Relaxed structures from a DFT study of Sb on Ru's site at the prismatic ⟨a⟩ edge dislocation in Ru (P63/mmc)

They can include metastable forms and reference structures, such as a clean host or a free molecule. Learned potentials proposed many of the starting structures, and made any amorphous part.

The defect in the dipole's cell (Ru647Sb), relaxed in PBEsol with the first 420 atoms held:
648
Lattice="36.5623 0 0 1.2785 27.9945 0 0 0 8.4954" pbc="T T T"
Ru 16.396 1.511 0.001
Ru 13.59 1.647 0.001
Ru 35.95 1.571 0.001
Ru 2.203 1.706 0.001
Ru 5.069 1.844 0.001
Ru 10.767 1.772 0.001
Ru 7.897 1.909 0.001
Ru 20.654 3.629 0.001
Ru 17.89 3.741 0.001
Ru 31.65 3.666 0.001
Ru 34.426 3.784 0.001
Ru 0.657 3.914 0.001
Ru 15.121 3.865 0.001
Ru 12.313 3.998 0.001
Ru 3.474 4.056 0.001
Ru 9.509 4.143 0.001
Ru 6.395 4.243 0.001
Ru 22.066 5.915 0.001
Ru 24.777 5.869 0.001
Ru 27.488 5.876 0.001
Ru 30.207 5.932 0.001
Ru 19.352 6 0.001
Ru 32.933 6.026 0.001
Ru 16.627 6.112 0.001
Ru 35.669 6.143 0.001
Ru 13.882 6.231 0.001
Ru 1.887 6.271 0.001
Ru 4.671 6.44 0
Ru 8.126 6.424 0.002
Ru 11.076 6.373 0.001
Ru 23.445 8.224 0.001
Ru 26.122 8.202 0.002
Ru 28.802 8.229 0.001
Ru 20.774 8.295 0.001
Ru 31.477 8.304 0.001
Ru 18.115 8.397 0.001
Ru 34.137 8.417 0.001
Ru 15.479 8.521 0.001
Ru 36.764 8.554 0.001
Ru 2.775 8.739 0.001
Ru 12.884 8.674 0.001
Ru 5.314 8.927 0
Ru 10.343 8.872 0.001
Ru 7.816 8.973 0
Ru 24.787 10.545 0.002
Ru 27.44 10.544 0.001
Ru 22.142 10.601 0.001
Ru 30.089 10.6 0.002
Ru 19.509 10.702 0.001
Ru 32.725 10.705 0.001
Ru 16.89 10.828 0.001
Ru 35.343 10.842 0.001
Ru 1.378 11.002 0.001
Ru 14.286 10.968 0.001
Ru 11.699 11.111 0
Ru 3.963 11.15 0
Ru 9.12 11.232 0
Ru 6.54 11.268 0
Ru 20.863 13.015 0.002
Ru 18.256 13.143 0.001
Ru 33.964 13.14 0.001
Ru 15.657 13.281 0.001
Ru 36.562 13.297 0.001
Ru 2.6 13.446 0.001
Ru 13.059 13.422 0.001
Ru 10.453 13.534 0
Ru 5.211 13.555 0
Ru 7.834 13.588 0
Ru 17.01 15.596 0.001
Ru 1.245 15.732 0.001
Ru 14.404 15.726 0.001
Ru 3.868 15.844 0.001
Ru 11.784 15.834 0.001
Ru 6.508 15.903 0
Ru 9.151 15.898 0
Ru 15.769 18.034 0.001
Ru 2.503 18.141 0.001
Ru 13.133 18.141 0.001
Ru 5.159 18.216 0.001
Ru 7.822 18.243 0
Ru 10.483 18.217 0.001
Ru 14.523 20.439 0.001
Ru 3.776 20.514 0.001
Ru 11.845 20.524 0.001
Ru 6.469 20.566 0.001
Ru 9.158 20.57 0.001
Ru 15.982 22.708 0.001
Ru 2.343 22.786 0.001
Ru 13.249 22.813 0.001
Ru 5.077 22.868 0.001
Ru 7.804 22.904 0.001
Ru 10.526 22.884 0.001
Ru 3.651 25.136 0.001
Ru 14.694 25.067 0.001
Ru 6.417 25.216 0.001
Ru 9.171 25.229 0.001
Ru 11.925 25.176 0.001
Ru 16.175 27.292 0.001
Ru 2.173 27.36 0.001
Ru 13.38 27.418 0.001
Ru 4.981 27.483 0.001
Ru 10.567 27.534 0.001
Ru 7.786 27.562 0.001
Ru 14.957 0.839 2.125
Ru 0.827 0.902 2.125
Ru 3.659 1.037 2.125
Ru 12.157 0.965 2.125
Ru 6.496 1.134 2.125
Ru 9.307 1.102 2.125
Ru 19.245 2.928 2.125
Ru 16.472 3.05 2.125
Ru 33.07 2.978 2.125
Ru 35.86 3.106 2.125
Ru 2.108 3.243 2.125
Ru 13.678 3.187 2.125
Ru 10.872 3.315 2.124
Ru 4.968 3.399 2.125
Ru 7.934 3.515 2.124
Ru 23.413 5.112 2.125
Ru 26.134 5.093 2.125
Ru 28.861 5.13 2.125
Ru 20.689 5.183 2.125
Ru 31.595 5.213 2.125
Ru 17.957 5.288 2.125
Ru 34.339 5.323 2.125
Ru 0.541 5.446 2.125
Ru 15.217 5.404 2.125
Ru 12.43 5.527 2.125
Ru 3.346 5.568 2.125
Ru 6.318 5.638 2.125
Ru 9.603 5.611 2.124
Ru 24.779 7.427 2.125
Ru 27.469 7.432 2.125
Ru 22.092 7.472 2.125
Ru 30.161 7.484 2.125
Ru 19.414 7.556 2.125
Ru 32.845 7.577 2.125
Ru 16.748 7.666 2.125
Ru 35.508 7.695 2.125
Ru 1.57 7.84 2.125
Ru 14.112 7.795 2.125
Ru 4.108 8.04 2.125
Ru 6.596 8.019 2.122
Ru 11.534 7.96 2.124
Ru 9.025 8.075 2.125
Ru 23.453 9.779 2.125
Ru 26.115 9.755 2.125
Ru 28.778 9.782 2.125
Ru 20.803 9.855 2.125
Ru 31.433 9.858 2.125
Ru 18.169 9.961 2.125
Ru 34.069 9.974 2.125
Ru 15.552 10.085 2.125
Ru 36.681 10.11 2.125
Ru 12.957 10.219 2.124
Ru 2.706 10.267 2.124
Ru 5.28 10.43 2.124
Ru 10.38 10.374 2.124
Ru 7.823 10.495 2.124
Ru 24.786 12.099 2.125
Ru 22.152 12.162 2.125
Ru 19.533 12.269 2.125
Ru 32.691 12.267 2.125
Ru 16.926 12.399 2.125
Ru 35.298 12.409 2.125
Ru 14.328 12.541 2.125
Ru 1.331 12.571 2.125
Ru 3.927 12.704 2.124
Ru 11.735 12.678 2.124
Ru 6.529 12.803 2.124
Ru 9.135 12.777 2.124
Ru 18.28 14.714 2.125
Ru 15.679 14.852 2.125
Ru 36.534 14.86 2.125
Ru 2.579 14.997 2.124
Ru 13.073 14.981 2.124
Ru 5.198 15.096 2.124
Ru 7.83 15.126 2.124
Ru 10.457 15.081 2.124
Ru 17.046 17.167 2.125
Ru 1.212 17.295 2.125
Ru 14.427 17.294 2.125
Ru 3.847 17.399 2.124
Ru 11.796 17.395 2.124
Ru 6.497 17.454 2.124
Ru 9.149 17.451 2.124
Ru 15.822 19.598 2.125
Ru 2.46 19.695 2.125
Ru 13.163 19.7 2.124
Ru 5.136 19.769 2.124
Ru 7.815 19.795 2.124
Ru 10.493 19.772 2.124
Ru 14.585 21.995 2.125
Ru 3.73 22.066 2.125
Ru 6.45 22.121 2.124
Ru 9.16 22.127 2.124
Ru 11.872 22.081 2.124
Ru 2.289 24.333 2.125
Ru 16.049 24.255 2.125
Ru 5.052 24.422 2.124
Ru 10.537 24.442 2.125
Ru 13.284 24.367 2.125
Ru 7.796 24.463 2.124
Ru 17.544 26.485 2.125
Ru 14.748 26.611 2.125
Ru 37.363 26.559 2.125
Ru 3.606 26.682 2.125
Ru 11.949 26.733 2.125
Ru 6.4 26.777 2.125
Ru 9.174 26.795 2.124
Ru 16.396 1.511 4.249
Ru 13.59 1.647 4.249
Ru 35.95 1.571 4.249
Ru 2.203 1.706 4.249
Ru 5.069 1.844 4.248
Ru 10.767 1.772 4.249
Ru 7.897 1.909 4.248
Ru 20.654 3.629 4.249
Ru 17.89 3.741 4.249
Ru 31.65 3.666 4.249
Ru 34.426 3.784 4.249
Ru 0.657 3.914 4.249
Ru 15.121 3.864 4.249
Ru 12.313 3.998 4.249
Ru 3.474 4.056 4.248
Ru 9.509 4.143 4.249
Ru 6.395 4.243 4.249
Ru 22.066 5.915 4.249
Ru 24.777 5.869 4.249
Ru 27.488 5.876 4.249
Ru 30.207 5.932 4.249
Ru 19.352 6 4.249
Ru 32.933 6.026 4.249
Ru 16.627 6.112 4.249
Ru 35.669 6.143 4.249
Ru 13.882 6.231 4.248
Ru 1.887 6.271 4.248
Ru 4.671 6.439 4.248
Ru 8.126 6.424 4.25
Ru 11.076 6.373 4.249
Ru 23.445 8.224 4.249
Ru 26.122 8.202 4.249
Ru 28.802 8.229 4.249
Ru 20.774 8.295 4.249
Ru 31.477 8.304 4.249
Ru 18.115 8.397 4.249
Ru 34.137 8.417 4.249
Ru 15.479 8.521 4.249
Ru 36.764 8.554 4.249
Ru 2.775 8.739 4.248
Ru 12.884 8.674 4.248
Ru 5.314 8.927 4.248
Ru 10.343 8.872 4.249
Ru 7.816 8.973 4.247
Ru 24.787 10.545 4.249
Ru 27.44 10.544 4.249
Ru 22.142 10.601 4.249
Ru 30.089 10.6 4.249
Ru 19.509 10.702 4.249
Ru 32.725 10.705 4.249
Ru 16.89 10.828 4.249
Ru 35.343 10.842 4.249
Ru 1.378 11.002 4.248
Ru 14.286 10.968 4.249
Ru 11.699 11.111 4.248
Ru 3.963 11.15 4.248
Ru 9.12 11.232 4.248
Ru 6.54 11.268 4.248
Ru 20.863 13.015 4.249
Ru 18.256 13.143 4.249
Ru 33.964 13.14 4.249
Ru 15.657 13.281 4.249
Ru 36.562 13.297 4.249
Ru 2.6 13.446 4.248
Ru 13.059 13.422 4.248
Ru 10.453 13.534 4.248
Ru 5.211 13.555 4.248
Ru 7.834 13.588 4.248
Ru 17.01 15.596 4.249
Ru 1.245 15.732 4.248
Ru 14.404 15.726 4.248
Ru 3.868 15.844 4.248
Ru 11.784 15.834 4.248
Ru 6.508 15.903 4.248
Ru 9.151 15.898 4.248
Ru 15.769 18.034 4.249
Ru 2.503 18.141 4.248
Ru 13.133 18.141 4.248
Ru 5.159 18.216 4.248
Ru 7.822 18.243 4.248
Ru 10.483 18.217 4.248
Ru 14.523 20.439 4.248
Ru 3.776 20.514 4.248
Ru 11.845 20.524 4.248
Ru 6.469 20.566 4.248
Ru 9.158 20.57 4.248
Ru 15.982 22.708 4.249
Ru 2.343 22.786 4.249
Ru 13.249 22.813 4.248
Ru 5.077 22.868 4.248
Ru 7.804 22.904 4.248
Ru 10.526 22.884 4.248
Ru 3.651 25.136 4.249
Ru 14.694 25.067 4.249
Ru 6.417 25.216 4.248
Ru 9.171 25.229 4.248
Ru 11.925 25.176 4.248
Ru 16.175 27.292 4.249
Ru 2.173 27.36 4.249
Ru 13.38 27.418 4.249
Ru 4.981 27.483 4.249
Ru 10.567 27.534 4.248
Ru 7.786 27.562 4.248
Ru 14.957 0.839 6.372
Ru 0.827 0.902 6.372
Ru 3.659 1.037 6.372
Ru 12.157 0.965 6.373
Ru 6.496 1.134 6.372
Ru 9.307 1.102 6.372
Ru 19.245 2.928 6.373
Ru 16.472 3.05 6.373
Ru 33.07 2.978 6.373
Ru 35.86 3.106 6.372
Ru 2.108 3.243 6.372
Ru 13.678 3.187 6.373
Ru 10.872 3.315 6.372
Ru 4.968 3.399 6.372
Ru 7.934 3.515 6.372
Ru 23.413 5.112 6.373
Ru 26.134 5.093 6.373
Ru 28.861 5.13 6.373
Ru 20.689 5.183 6.373
Ru 31.595 5.213 6.373
Ru 17.957 5.288 6.373
Ru 34.339 5.323 6.372
Ru 0.541 5.446 6.372
Ru 15.217 5.404 6.373
Ru 12.43 5.527 6.373
Ru 3.346 5.568 6.373
Ru 6.318 5.638 6.373
Ru 9.602 5.611 6.372
Ru 24.779 7.427 6.373
Ru 27.469 7.432 6.373
Ru 22.092 7.472 6.373
Ru 30.161 7.484 6.373
Ru 19.414 7.556 6.373
Ru 32.845 7.577 6.372
Ru 16.748 7.666 6.373
Ru 35.508 7.695 6.373
Ru 1.57 7.84 6.373
Ru 14.112 7.795 6.372
Ru 4.108 8.04 6.372
Ru 6.596 8.019 6.37
Ru 11.534 7.96 6.372
Ru 9.025 8.075 6.372
Ru 23.453 9.779 6.373
Ru 26.115 9.755 6.373
Ru 28.778 9.782 6.373
Ru 20.803 9.855 6.373
Ru 31.433 9.858 6.373
Ru 18.169 9.961 6.373
Ru 34.069 9.974 6.373
Ru 15.552 10.085 6.372
Ru 36.681 10.11 6.372
Ru 12.957 10.219 6.372
Ru 2.706 10.267 6.372
Ru 5.28 10.43 6.371
Ru 10.38 10.374 6.372
Ru 7.823 10.495 6.371
Ru 24.786 12.099 6.373
Ru 22.152 12.162 6.373
Ru 19.533 12.269 6.373
Ru 32.691 12.267 6.373
Ru 16.926 12.399 6.372
Ru 35.298 12.409 6.372
Ru 14.328 12.541 6.372
Ru 1.331 12.571 6.372
Ru 3.927 12.704 6.372
Ru 11.735 12.678 6.372
Ru 6.529 12.803 6.371
Ru 9.135 12.777 6.371
Ru 18.28 14.714 6.372
Ru 15.679 14.852 6.372
Ru 36.534 14.86 6.372
Ru 2.579 14.997 6.372
Ru 13.073 14.981 6.372
Ru 5.198 15.096 6.371
Ru 7.83 15.126 6.372
Ru 10.457 15.081 6.371
Ru 17.046 17.167 6.372
Ru 1.212 17.295 6.372
Ru 14.427 17.294 6.372
Ru 3.847 17.399 6.372
Ru 11.796 17.395 6.372
Ru 6.497 17.454 6.372
Ru 9.149 17.451 6.372
Ru 15.822 19.598 6.372
Ru 2.46 19.695 6.372
Ru 13.163 19.7 6.372
Ru 5.136 19.769 6.372
Ru 7.815 19.795 6.372
Ru 10.493 19.772 6.372
Ru 14.585 21.995 6.372
Ru 3.73 22.066 6.372
Ru 6.45 22.121 6.372
Ru 9.16 22.127 6.372
Ru 11.872 22.081 6.372
Ru 2.289 24.333 6.372
Ru 16.049 24.255 6.372
Ru 5.052 24.422 6.372
Ru 10.537 24.442 6.372
Ru 13.284 24.367 6.372
Ru 7.796 24.463 6.372
Ru 17.544 26.485 6.372
Ru 14.748 26.611 6.372
Ru 37.363 26.559 6.372
Ru 3.606 26.682 6.372
Ru 11.949 26.733 6.372
Ru 6.4 26.777 6.372
Ru 9.174 26.795 6.372
Ru 24.764 1.204 0.001
Ru 27.535 1.22 0.001
Ru 21.976 1.273 0.001
Ru 30.338 1.316 0.001
Ru 19.186 1.388 0.001
Ru 33.137 1.439 0.001
Ru 26.142 3.535 0.001
Ru 23.402 3.554 0.001
Ru 28.886 3.573 0.002
Ru 23.479 12.917 0.002
Ru 26.106 12.869 0.002
Ru 28.739 12.897 0.002
Ru 31.358 12.997 0.002
Ru 24.803 15.215 0.002
Ru 27.41 15.187 0.002
Ru 22.205 15.322 0.001
Ru 30.015 15.278 0.002
Ru 32.609 15.424 0.001
Ru 19.611 15.457 0.001
Ru 35.202 15.588 0.001
Ru 26.126 17.514 0.002
Ru 28.673 17.549 0.002
Ru 23.564 17.634 0.002
Ru 31.239 17.726 0.002
Ru 20.984 17.775 0.001
Ru 18.387 17.909 0.001
Ru 33.825 17.88 0.001
Ru 36.433 18.024 0.001
Ru 24.927 19.916 0.001
Ru 27.383 19.912 0.007
Ru 29.853 19.949 0
Ru 22.41 20.051 0.001
Ru 19.827 20.2 0.001
Ru 32.385 20.154 0.001
Ru 17.189 20.327 0.001
Ru 34.998 20.301 0.001
Ru 1.095 20.422 0.001
Ru 24.234 22.352 0.001
Ru 30.673 22.396 0.002
Ru 21.484 22.477 0.001
Ru 18.708 22.59 0.001
Ru 33.396 22.552 0.001
Ru 36.168 22.675 0.001
Ru 25.822 24.571 0.001
Ru 29.068 24.626 0.001
Ru 23.054 24.694 0.001
Ru 20.231 24.815 0.001
Ru 31.825 24.757 0.001
Ru 17.463 24.947 0.001
Ru 34.655 24.891 0.001
Ru 37.431 25.021 0.001
Ru 27.433 26.83 0.001
Ru 24.616 26.922 0.001
Ru 21.768 27.034 0.001
Ru 30.271 26.966 0.001
Ru 33.116 27.092 0.001
Ru 18.973 27.163 0.001
Ru 35.924 27.23 0.001
Ru 26.149 0.426 2.122
Ru 23.359 0.48 2.126
Ru 28.958 0.521 2.124
Ru 20.551 0.582 2.124
Ru 31.766 0.636 2.124
Ru 17.759 0.707 2.125
Ru 34.578 0.771 2.125
Ru 22.011 2.824 2.125
Ru 24.771 2.768 2.126
Ru 27.519 2.78 2.126
Ru 30.289 2.861 2.125
Ru 27.429 12.092 2.126
Ru 30.069 12.152 2.125
Ru 26.103 14.406 2.124
Ru 28.729 14.436 2.125
Ru 23.484 14.462 2.126
Ru 31.341 14.545 2.126
Ru 20.878 14.576 2.125
Ru 33.939 14.699 2.125
Ru 27.405 16.718 2.125
Ru 24.823 16.765 2.124
Ru 29.984 16.833 2.126
Ru 22.243 16.889 2.124
Ru 19.653 17.028 2.125
Ru 32.567 16.99 2.124
Ru 35.162 17.152 2.125
Ru 26.135 19.006 2.135
Ru 28.642 19.043 2.139
Ru 23.605 19.139 2.121
Ru 31.178 19.248 2.124
Ru 21.059 19.326 2.126
Ru 33.745 19.438 2.126
Ru 18.461 19.474 2.125
Ru 36.367 19.582 2.125
Ru 22.801 21.625 2.129
Ru 32.079 21.713 2.133
Ru 20.038 21.766 2.124
Ru 17.302 21.88 2.125
Ru 34.835 21.856 2.124
Ru 1.009 21.971 2.125
Ru 24.371 23.851 2.127
Ru 30.487 23.919 2.128
Ru 21.605 24.011 2.125
Ru 18.804 24.13 2.125
Ru 33.283 24.089 2.127
Ru 36.08 24.213 2.125
Ru 25.987 26.099 2.135
Ru 28.897 26.146 2.13
Ru 23.162 26.234 2.128
Ru 31.726 26.291 2.128
Ru 20.331 26.353 2.124
Ru 34.559 26.426 2.125
Ru 25.697 21.518 2.208
Ru 29.266 21.526 2.158
Ru 27.499 23.847 2.193
Ru 24.769 1.2 4.249
Ru 27.531 1.215 4.249
Ru 21.978 1.271 4.249
Ru 30.337 1.316 4.249
Ru 19.187 1.388 4.249
Ru 33.136 1.439 4.249
Ru 26.142 3.535 4.249
Ru 23.401 3.555 4.249
Ru 28.887 3.574 4.249
Ru 23.479 12.916 4.249
Ru 26.105 12.868 4.249
Ru 28.74 12.896 4.249
Ru 31.358 12.996 4.249
Ru 24.802 15.22 4.249
Ru 27.41 15.186 4.25
Ru 22.203 15.32 4.249
Ru 30.015 15.284 4.25
Ru 32.609 15.423 4.249
Ru 19.611 15.456 4.249
Ru 35.202 15.588 4.249
Ru 26.124 17.491 4.25
Ru 28.665 17.541 4.25
Ru 23.561 17.627 4.249
Ru 31.24 17.719 4.25
Ru 20.984 17.776 4.249
Ru 18.387 17.909 4.249
Ru 33.823 17.883 4.249
Ru 36.433 18.024 4.249
Ru 24.927 19.885 4.247
Ru 29.842 19.933 4.249
Ru 22.415 20.048 4.249
Ru 19.827 20.203 4.249
Ru 32.377 20.151 4.249
Ru 17.189 20.327 4.249
Ru 34.997 20.303 4.249
Ru 1.095 20.422 4.249
Ru 24.257 22.371 4.249
Ru 27.546 22.393 4.247
Ru 30.61 22.413 4.249
Ru 21.477 22.475 4.248
Ru 18.708 22.59 4.249
Ru 33.404 22.553 4.249
Ru 36.165 22.675 4.249
Ru 25.903 24.505 4.249
Ru 29.016 24.594 4.248
Ru 23.054 24.693 4.249
Ru 20.237 24.816 4.249
Ru 31.82 24.751 4.249
Ru 17.462 24.947 4.248
Ru 34.651 24.893 4.249
Ru 37.432 25.021 4.249
Ru 27.436 26.849 4.249
Ru 24.607 26.917 4.249
Ru 21.767 27.035 4.249
Ru 30.282 26.969 4.249
Ru 33.114 27.092 4.249
Ru 18.974 27.162 4.249
Ru 35.924 27.229 4.249
Ru 27.365 20.007 4.256
Ru 25.698 21.518 6.285
Ru 29.266 21.527 6.337
Ru 27.497 23.846 6.303
Ru 26.149 0.426 6.376
Ru 23.359 0.48 6.372
Ru 28.958 0.521 6.373
Ru 20.551 0.582 6.373
Ru 31.766 0.636 6.373
Ru 17.759 0.707 6.372
Ru 34.578 0.771 6.372
Ru 22.011 2.824 6.372
Ru 24.771 2.768 6.372
Ru 27.519 2.781 6.372
Ru 30.289 2.862 6.372
Ru 27.429 12.092 6.373
Ru 30.069 12.152 6.373
Ru 26.103 14.406 6.374
Ru 28.729 14.435 6.374
Ru 23.484 14.462 6.373
Ru 31.341 14.545 6.372
Ru 20.879 14.576 6.373
Ru 33.939 14.699 6.373
Ru 27.405 16.718 6.375
Ru 24.823 16.765 6.375
Ru 29.984 16.833 6.373
Ru 22.243 16.889 6.374
Ru 19.653 17.028 6.373
Ru 32.567 16.99 6.374
Ru 35.161 17.153 6.372
Ru 26.134 19.005 6.365
Ru 28.642 19.043 6.363
Ru 23.605 19.139 6.377
Ru 31.178 19.248 6.374
Ru 21.059 19.326 6.372
Ru 33.746 19.438 6.372
Ru 18.461 19.474 6.373
Ru 36.367 19.582 6.373
Ru 22.801 21.626 6.368
Ru 32.079 21.713 6.365
Ru 20.038 21.766 6.373
Ru 17.303 21.88 6.372
Ru 34.835 21.856 6.373
Ru 1.009 21.971 6.372
Ru 24.372 23.851 6.369
Ru 30.487 23.919 6.37
Ru 21.605 24.011 6.372
Ru 18.805 24.13 6.372
Ru 33.284 24.089 6.371
Ru 36.08 24.213 6.373
Ru 25.987 26.1 6.363
Ru 28.897 26.146 6.367
Ru 23.162 26.234 6.369
Ru 31.726 26.291 6.369
Ru 20.331 26.353 6.373
Ru 34.559 26.426 6.373
Sb 27.479 22.432 8.495
